Relaxed structures from a DFT study of As on Ge's site at the 30° Shockley partial in Ge (Fd-3m)

They can include metastable forms and reference structures, such as a clean host or a free molecule. Learned potentials proposed many of the starting structures, and made any amorphous part.

The host alone in the perfect supercell (Ge576), relaxed in r2SCAN:
576
Lattice="20.8635 -19.6703 0 20.8635 19.6703 0 0 0 16.0607" pbc="T T T"
Ge 20.863 -17.211 0
Ge 23.182 -16.392 0
Ge 16.227 -13.933 0
Ge 23.182 -13.933 0
Ge 18.545 -13.114 0
Ge 25.5 -13.114 0
Ge 11.591 -10.655 0
Ge 18.545 -10.655 0
Ge 25.5 -10.655 0
Ge 13.909 -9.835 0
Ge 20.863 -9.835 0
Ge 27.818 -9.835 0
Ge 13.909 -7.376 0
Ge 20.863 -7.376 0
Ge 27.818 -7.376 0
Ge 9.273 -6.557 0
Ge 16.227 -6.557 0
Ge 23.182 -6.557 0
Ge 30.136 -6.557 0
Ge 9.273 -4.098 0
Ge 16.227 -4.098 0
Ge 23.182 -4.098 0
Ge 30.136 -4.098 0
Ge 37.091 -4.098 0
Ge 4.636 -3.278 0
Ge 11.591 -3.278 0
Ge 18.545 -3.278 0
Ge 25.5 -3.278 0
Ge 32.454 -3.278 0
Ge 4.636 -0.82 0
Ge 11.591 -0.82 0
Ge 18.545 -0.82 0
Ge 25.5 -0.82 0
Ge 32.454 -0.82 0
Ge 39.409 -0.82 0
Ge 0 0 0
Ge 6.955 0 0
Ge 13.909 0 0
Ge 20.863 0 0
Ge 27.818 0 0
Ge 34.772 0 0
Ge 6.955 2.459 0
Ge 13.909 2.459 0
Ge 20.863 2.459 0
Ge 27.818 2.459 0
Ge 34.772 2.459 0
Ge 9.273 3.278 0
Ge 16.227 3.278 0
Ge 23.182 3.278 0
Ge 30.136 3.278 0
Ge 37.091 3.278 0
Ge 9.273 5.737 0
Ge 16.227 5.737 0
Ge 23.182 5.737 0
Ge 30.136 5.737 0
Ge 11.591 6.557 0
Ge 18.545 6.557 0
Ge 25.5 6.557 0
Ge 32.454 6.557 0
Ge 11.591 9.015 0
Ge 18.545 9.015 0
Ge 25.5 9.015 0
Ge 13.909 9.835 0
Ge 20.863 9.835 0
Ge 27.818 9.835 0
Ge 13.909 12.294 0
Ge 20.863 12.294 0
Ge 27.818 12.294 0
Ge 16.227 13.114 0
Ge 23.182 13.113 0
Ge 23.182 15.572 0
Ge 18.545 16.392 0
Ge 19.704 -16.392 2.008
Ge 19.704 -13.933 2.008
Ge 26.659 -13.933 2.008
Ge 15.068 -13.113 2.008
Ge 22.023 -13.114 2.008
Ge 15.068 -10.655 2.008
Ge 22.023 -10.655 2.008
Ge 28.977 -10.655 2.008
Ge 10.432 -9.835 2.008
Ge 17.386 -9.835 2.008
Ge 24.341 -9.835 2.008
Ge 10.432 -7.376 2.008
Ge 17.386 -7.376 2.008
Ge 24.341 -7.376 2.008
Ge 31.295 -7.376 2.008
Ge 12.75 -6.557 2.008
Ge 19.704 -6.557 2.008
Ge 26.659 -6.557 2.008
Ge 33.613 -6.557 2.008
Ge 5.795 -4.098 2.008
Ge 12.75 -4.098 2.008
Ge 19.704 -4.098 2.008
Ge 26.659 -4.098 2.008
Ge 33.613 -4.098 2.008
Ge 8.114 -3.278 2.008
Ge 15.068 -3.278 2.008
Ge 22.023 -3.278 2.008
Ge 28.977 -3.278 2.008
Ge 35.931 -3.278 2.008
Ge 1.159 -0.82 2.008
Ge 8.114 -0.82 2.008
Ge 15.068 -0.82 2.008
Ge 22.023 -0.82 2.008
Ge 28.977 -0.82 2.008
Ge 35.931 -0.82 2.008
Ge 3.477 0 2.008
Ge 10.432 0 2.008
Ge 17.386 0 2.008
Ge 24.341 0 2.008
Ge 31.295 0 2.008
Ge 38.25 0 2.008
Ge 3.477 2.459 2.008
Ge 10.432 2.459 2.008
Ge 17.386 2.459 2.008
Ge 24.341 2.459 2.008
Ge 31.295 2.459 2.008
Ge 38.25 2.459 2.008
Ge 5.795 3.278 2.008
Ge 12.75 3.278 2.008
Ge 19.704 3.278 2.008
Ge 26.659 3.278 2.008
Ge 33.613 3.278 2.008
Ge 12.75 5.737 2.008
Ge 19.704 5.737 2.008
Ge 26.659 5.737 2.008
Ge 33.613 5.737 2.008
Ge 8.114 6.557 2.008
Ge 15.068 6.557 2.008
Ge 22.023 6.557 2.008
Ge 28.977 6.557 2.008
Ge 15.068 9.015 2.008
Ge 22.023 9.015 2.008
Ge 28.977 9.015 2.008
Ge 10.432 9.835 2.008
Ge 17.386 9.835 2.008
Ge 24.341 9.835 2.008
Ge 17.386 12.294 2.008
Ge 24.341 12.294 2.008
Ge 19.704 13.113 2.008
Ge 26.659 13.114 2.008
Ge 19.704 15.572 2.008
Ge 22.023 16.392 2.008
Ge 20.863 -17.211 4.015
Ge 23.182 -16.392 4.015
Ge 16.227 -13.933 4.015
Ge 23.182 -13.933 4.015
Ge 18.545 -13.114 4.015
Ge 25.5 -13.114 4.015
Ge 11.591 -10.655 4.015
Ge 18.545 -10.655 4.015
Ge 25.5 -10.655 4.015
Ge 13.909 -9.835 4.015
Ge 20.863 -9.835 4.015
Ge 27.818 -9.835 4.015
Ge 13.909 -7.376 4.015
Ge 20.863 -7.376 4.015
Ge 27.818 -7.376 4.015
Ge 9.273 -6.557 4.015
Ge 16.227 -6.557 4.015
Ge 23.182 -6.557 4.015
Ge 30.136 -6.557 4.015
Ge 9.273 -4.098 4.015
Ge 16.227 -4.098 4.015
Ge 23.182 -4.098 4.015
Ge 30.136 -4.098 4.015
Ge 37.091 -4.098 4.015
Ge 4.636 -3.278 4.015
Ge 11.591 -3.278 4.015
Ge 18.545 -3.278 4.015
Ge 25.5 -3.278 4.015
Ge 32.454 -3.278 4.015
Ge 4.636 -0.82 4.015
Ge 11.591 -0.82 4.015
Ge 18.545 -0.82 4.015
Ge 25.5 -0.82 4.015
Ge 32.454 -0.82 4.015
Ge 39.409 -0.82 4.015
Ge 0 0 4.015
Ge 6.955 0 4.015
Ge 13.909 0 4.015
Ge 20.863 0 4.015
Ge 27.818 0 4.015
Ge 34.772 0 4.015
Ge 6.955 2.459 4.015
Ge 13.909 2.459 4.015
Ge 20.863 2.459 4.015
Ge 27.818 2.459 4.015
Ge 34.772 2.459 4.015
Ge 9.273 3.278 4.015
Ge 16.227 3.278 4.015
Ge 23.182 3.278 4.015
Ge 30.136 3.278 4.015
Ge 37.091 3.278 4.015
Ge 9.273 5.737 4.015
Ge 16.227 5.737 4.015
Ge 23.182 5.737 4.015
Ge 30.136 5.737 4.015
Ge 11.591 6.557 4.015
Ge 18.545 6.557 4.015
Ge 25.5 6.557 4.015
Ge 32.454 6.557 4.015
Ge 11.591 9.015 4.015
Ge 18.545 9.015 4.015
Ge 25.5 9.015 4.015
Ge 13.909 9.835 4.015
Ge 20.863 9.835 4.015
Ge 27.818 9.835 4.015
Ge 13.909 12.294 4.015
Ge 20.863 12.294 4.015
Ge 27.818 12.294 4.015
Ge 16.227 13.114 4.015
Ge 23.182 13.113 4.015
Ge 23.182 15.572 4.015
Ge 18.545 16.392 4.015
Ge 19.704 -16.392 6.023
Ge 19.704 -13.933 6.023
Ge 26.659 -13.933 6.023
Ge 15.068 -13.113 6.023
Ge 22.023 -13.114 6.023
Ge 15.068 -10.655 6.023
Ge 22.023 -10.655 6.023
Ge 28.977 -10.655 6.023
Ge 10.432 -9.835 6.023
Ge 17.386 -9.835 6.023
Ge 24.341 -9.835 6.023
Ge 10.432 -7.376 6.023
Ge 17.386 -7.376 6.023
Ge 24.341 -7.376 6.023
Ge 31.295 -7.376 6.023
Ge 12.75 -6.557 6.023
Ge 19.704 -6.557 6.023
Ge 26.659 -6.557 6.023
Ge 33.613 -6.557 6.023
Ge 5.795 -4.098 6.023
Ge 12.75 -4.098 6.023
Ge 19.704 -4.098 6.023
Ge 26.659 -4.098 6.023
Ge 33.613 -4.098 6.023
Ge 8.114 -3.278 6.023
Ge 15.068 -3.278 6.023
Ge 22.023 -3.278 6.023
Ge 28.977 -3.278 6.023
Ge 35.931 -3.278 6.023
Ge 1.159 -0.82 6.023
Ge 8.114 -0.82 6.023
Ge 15.068 -0.82 6.023
Ge 22.023 -0.82 6.023
Ge 28.977 -0.82 6.023
Ge 35.931 -0.82 6.023
Ge 3.477 0 6.023
Ge 10.432 0 6.023
Ge 17.386 0 6.023
Ge 24.341 0 6.023
Ge 31.295 0 6.023
Ge 38.25 0 6.023
Ge 3.477 2.459 6.023
Ge 10.432 2.459 6.023
Ge 17.386 2.459 6.023
Ge 24.341 2.459 6.023
Ge 31.295 2.459 6.023
Ge 38.25 2.459 6.023
Ge 5.795 3.278 6.023
Ge 12.75 3.278 6.023
Ge 19.704 3.278 6.023
Ge 26.659 3.278 6.023
Ge 33.613 3.278 6.023
Ge 12.75 5.737 6.023
Ge 19.704 5.737 6.023
Ge 26.659 5.737 6.023
Ge 33.613 5.737 6.023
Ge 8.114 6.557 6.023
Ge 15.068 6.557 6.023
Ge 22.023 6.557 6.023
Ge 28.977 6.557 6.023
Ge 15.068 9.015 6.023
Ge 22.023 9.015 6.023
Ge 28.977 9.015 6.023
Ge 10.432 9.835 6.023
Ge 17.386 9.835 6.023
Ge 24.341 9.835 6.023
Ge 17.386 12.294 6.023
Ge 24.341 12.294 6.023
Ge 19.704 13.113 6.023
Ge 26.659 13.114 6.023
Ge 19.704 15.572 6.023
Ge 22.023 16.392 6.023
Ge 20.863 -17.211 8.03
Ge 23.182 -16.392 8.03
Ge 16.227 -13.933 8.03
Ge 23.182 -13.933 8.03
Ge 18.545 -13.114 8.03
Ge 25.5 -13.114 8.03
Ge 11.591 -10.655 8.03
Ge 18.545 -10.655 8.03
Ge 25.5 -10.655 8.03
Ge 13.909 -9.835 8.03
Ge 20.863 -9.835 8.03
Ge 27.818 -9.835 8.03
Ge 13.909 -7.376 8.03
Ge 20.863 -7.376 8.03
Ge 27.818 -7.376 8.03
Ge 9.273 -6.557 8.03
Ge 16.227 -6.557 8.03
Ge 23.182 -6.557 8.03
Ge 30.136 -6.557 8.03
Ge 9.273 -4.098 8.03
Ge 16.227 -4.098 8.03
Ge 23.182 -4.098 8.03
Ge 30.136 -4.098 8.03
Ge 37.091 -4.098 8.03
Ge 4.636 -3.278 8.03
Ge 11.591 -3.278 8.03
Ge 18.545 -3.278 8.03
Ge 25.5 -3.278 8.03
Ge 32.454 -3.278 8.03
Ge 4.636 -0.82 8.03
Ge 11.591 -0.82 8.03
Ge 18.545 -0.82 8.03
Ge 25.5 -0.82 8.03
Ge 32.454 -0.82 8.03
Ge 39.409 -0.82 8.03
Ge 0 0 8.03
Ge 6.955 0 8.03
Ge 13.909 0 8.03
Ge 20.863 0 8.03
Ge 27.818 0 8.03
Ge 34.772 0 8.03
Ge 6.955 2.459 8.03
Ge 13.909 2.459 8.03
Ge 20.863 2.459 8.03
Ge 27.818 2.459 8.03
Ge 34.772 2.459 8.03
Ge 9.273 3.278 8.03
Ge 16.227 3.278 8.03
Ge 23.182 3.278 8.03
Ge 30.136 3.278 8.03
Ge 37.091 3.278 8.03
Ge 9.273 5.737 8.03
Ge 16.227 5.737 8.03
Ge 23.182 5.737 8.03
Ge 30.136 5.737 8.03
Ge 11.591 6.557 8.03
Ge 18.545 6.557 8.03
Ge 25.5 6.557 8.03
Ge 32.454 6.557 8.03
Ge 11.591 9.015 8.03
Ge 18.545 9.015 8.03
Ge 25.5 9.015 8.03
Ge 13.909 9.835 8.03
Ge 20.863 9.835 8.03
Ge 27.818 9.835 8.03
Ge 13.909 12.294 8.03
Ge 20.863 12.294 8.03
Ge 27.818 12.294 8.03
Ge 16.227 13.114 8.03
Ge 23.182 13.113 8.03
Ge 23.182 15.572 8.03
Ge 18.545 16.392 8.03
Ge 19.704 -16.392 10.038
Ge 19.704 -13.933 10.038
Ge 26.659 -13.933 10.038
Ge 15.068 -13.113 10.038
Ge 22.023 -13.114 10.038
Ge 15.068 -10.655 10.038
Ge 22.023 -10.655 10.038
Ge 28.977 -10.655 10.038
Ge 10.432 -9.835 10.038
Ge 17.386 -9.835 10.038
Ge 24.341 -9.835 10.038
Ge 10.432 -7.376 10.038
Ge 17.386 -7.376 10.038
Ge 24.341 -7.376 10.038
Ge 31.295 -7.376 10.038
Ge 12.75 -6.557 10.038
Ge 19.704 -6.557 10.038
Ge 26.659 -6.557 10.038
Ge 33.613 -6.557 10.038
Ge 5.795 -4.098 10.038
Ge 12.75 -4.098 10.038
Ge 19.704 -4.098 10.038
Ge 26.659 -4.098 10.038
Ge 33.613 -4.098 10.038
Ge 8.114 -3.278 10.038
Ge 15.068 -3.278 10.038
Ge 22.023 -3.278 10.038
Ge 28.977 -3.278 10.038
Ge 35.931 -3.278 10.038
Ge 1.159 -0.82 10.038
Ge 8.114 -0.82 10.038
Ge 15.068 -0.82 10.038
Ge 22.023 -0.82 10.038
Ge 28.977 -0.82 10.038
Ge 35.931 -0.82 10.038
Ge 3.477 0 10.038
Ge 10.432 0 10.038
Ge 17.386 0 10.038
Ge 24.341 0 10.038
Ge 31.295 0 10.038
Ge 38.25 0 10.038
Ge 3.477 2.459 10.038
Ge 10.432 2.459 10.038
Ge 17.386 2.459 10.038
Ge 24.341 2.459 10.038
Ge 31.295 2.459 10.038
Ge 38.25 2.459 10.038
Ge 5.795 3.278 10.038
Ge 12.75 3.278 10.038
Ge 19.704 3.278 10.038
Ge 26.659 3.278 10.038
Ge 33.613 3.278 10.038
Ge 12.75 5.737 10.038
Ge 19.704 5.737 10.038
Ge 26.659 5.737 10.038
Ge 33.613 5.737 10.038
Ge 8.114 6.557 10.038
Ge 15.068 6.557 10.038
Ge 22.023 6.557 10.038
Ge 28.977 6.557 10.038
Ge 15.068 9.015 10.038
Ge 22.023 9.015 10.038
Ge 28.977 9.015 10.038
Ge 10.432 9.835 10.038
Ge 17.386 9.835 10.038
Ge 24.341 9.835 10.038
Ge 17.386 12.294 10.038
Ge 24.341 12.294 10.038
Ge 19.704 13.113 10.038
Ge 26.659 13.114 10.038
Ge 19.704 15.572 10.038
Ge 22.023 16.392 10.038
Ge 20.863 -17.211 12.046
Ge 23.182 -16.392 12.046
Ge 16.227 -13.933 12.046
Ge 23.182 -13.933 12.046
Ge 18.545 -13.114 12.046
Ge 25.5 -13.114 12.046
Ge 11.591 -10.655 12.046
Ge 18.545 -10.655 12.046
Ge 25.5 -10.655 12.046
Ge 13.909 -9.835 12.046
Ge 20.863 -9.835 12.046
Ge 27.818 -9.835 12.046
Ge 13.909 -7.376 12.046
Ge 20.863 -7.376 12.046
Ge 27.818 -7.376 12.046
Ge 9.273 -6.557 12.046
Ge 16.227 -6.557 12.046
Ge 23.182 -6.557 12.046
Ge 30.136 -6.557 12.046
Ge 9.273 -4.098 12.046
Ge 16.227 -4.098 12.046
Ge 23.182 -4.098 12.046
Ge 30.136 -4.098 12.046
Ge 37.091 -4.098 12.046
Ge 4.636 -3.278 12.046
Ge 11.591 -3.278 12.046
Ge 18.545 -3.278 12.046
Ge 25.5 -3.278 12.046
Ge 32.454 -3.278 12.046
Ge 4.636 -0.82 12.046
Ge 11.591 -0.82 12.046
Ge 18.545 -0.82 12.046
Ge 25.5 -0.82 12.046
Ge 32.454 -0.82 12.046
Ge 39.409 -0.82 12.046
Ge 0 0 12.046
Ge 6.955 0 12.046
Ge 13.909 0 12.046
Ge 20.863 0 12.046
Ge 27.818 0 12.046
Ge 34.772 0 12.046
Ge 6.955 2.459 12.046
Ge 13.909 2.459 12.046
Ge 20.863 2.459 12.046
Ge 27.818 2.459 12.046
Ge 34.772 2.459 12.046
Ge 9.273 3.278 12.046
Ge 16.227 3.278 12.046
Ge 23.182 3.278 12.046
Ge 30.136 3.278 12.046
Ge 37.091 3.278 12.046
Ge 9.273 5.737 12.046
Ge 16.227 5.737 12.046
Ge 23.182 5.737 12.046
Ge 30.136 5.737 12.046
Ge 11.591 6.557 12.046
Ge 18.545 6.557 12.046
Ge 25.5 6.557 12.046
Ge 32.454 6.557 12.046
Ge 11.591 9.015 12.046
Ge 18.545 9.015 12.046
Ge 25.5 9.015 12.046
Ge 13.909 9.835 12.046
Ge 20.863 9.835 12.046
Ge 27.818 9.835 12.046
Ge 13.909 12.294 12.046
Ge 20.863 12.294 12.046
Ge 27.818 12.294 12.046
Ge 16.227 13.114 12.046
Ge 23.182 13.113 12.046
Ge 23.182 15.572 12.046
Ge 18.545 16.392 12.046
Ge 19.704 -16.392 14.053
Ge 19.704 -13.933 14.053
Ge 26.659 -13.933 14.053
Ge 15.068 -13.113 14.053
Ge 22.023 -13.114 14.053
Ge 15.068 -10.655 14.053
Ge 22.023 -10.655 14.053
Ge 28.977 -10.655 14.053
Ge 10.432 -9.835 14.053
Ge 17.386 -9.835 14.053
Ge 24.341 -9.835 14.053
Ge 10.432 -7.376 14.053
Ge 17.386 -7.376 14.053
Ge 24.341 -7.376 14.053
Ge 31.295 -7.376 14.053
Ge 12.75 -6.557 14.053
Ge 19.704 -6.557 14.053
Ge 26.659 -6.557 14.053
Ge 33.613 -6.557 14.053
Ge 5.795 -4.098 14.053
Ge 12.75 -4.098 14.053
Ge 19.704 -4.098 14.053
Ge 26.659 -4.098 14.053
Ge 33.613 -4.098 14.053
Ge 8.114 -3.278 14.053
Ge 15.068 -3.278 14.053
Ge 22.023 -3.278 14.053
Ge 28.977 -3.278 14.053
Ge 35.931 -3.278 14.053
Ge 1.159 -0.82 14.053
Ge 8.114 -0.82 14.053
Ge 15.068 -0.82 14.053
Ge 22.023 -0.82 14.053
Ge 28.977 -0.82 14.053
Ge 35.931 -0.82 14.053
Ge 3.477 0 14.053
Ge 10.432 0 14.053
Ge 17.386 0 14.053
Ge 24.341 0 14.053
Ge 31.295 0 14.053
Ge 38.25 0 14.053
Ge 3.477 2.459 14.053
Ge 10.432 2.459 14.053
Ge 17.386 2.459 14.053
Ge 24.341 2.459 14.053
Ge 31.295 2.459 14.053
Ge 38.25 2.459 14.053
Ge 5.795 3.278 14.053
Ge 12.75 3.278 14.053
Ge 19.704 3.278 14.053
Ge 26.659 3.278 14.053
Ge 33.613 3.278 14.053
Ge 12.75 5.737 14.053
Ge 19.704 5.737 14.053
Ge 26.659 5.737 14.053
Ge 33.613 5.737 14.053
Ge 8.114 6.557 14.053
Ge 15.068 6.557 14.053
Ge 22.023 6.557 14.053
Ge 28.977 6.557 14.053
Ge 15.068 9.015 14.053
Ge 22.023 9.015 14.053
Ge 28.977 9.015 14.053
Ge 10.432 9.835 14.053
Ge 17.386 9.835 14.053
Ge 24.341 9.835 14.053
Ge 17.386 12.294 14.053
Ge 24.341 12.294 14.053
Ge 19.704 13.113 14.053
Ge 26.659 13.114 14.053
Ge 19.704 15.572 14.053
Ge 22.023 16.392 14.053
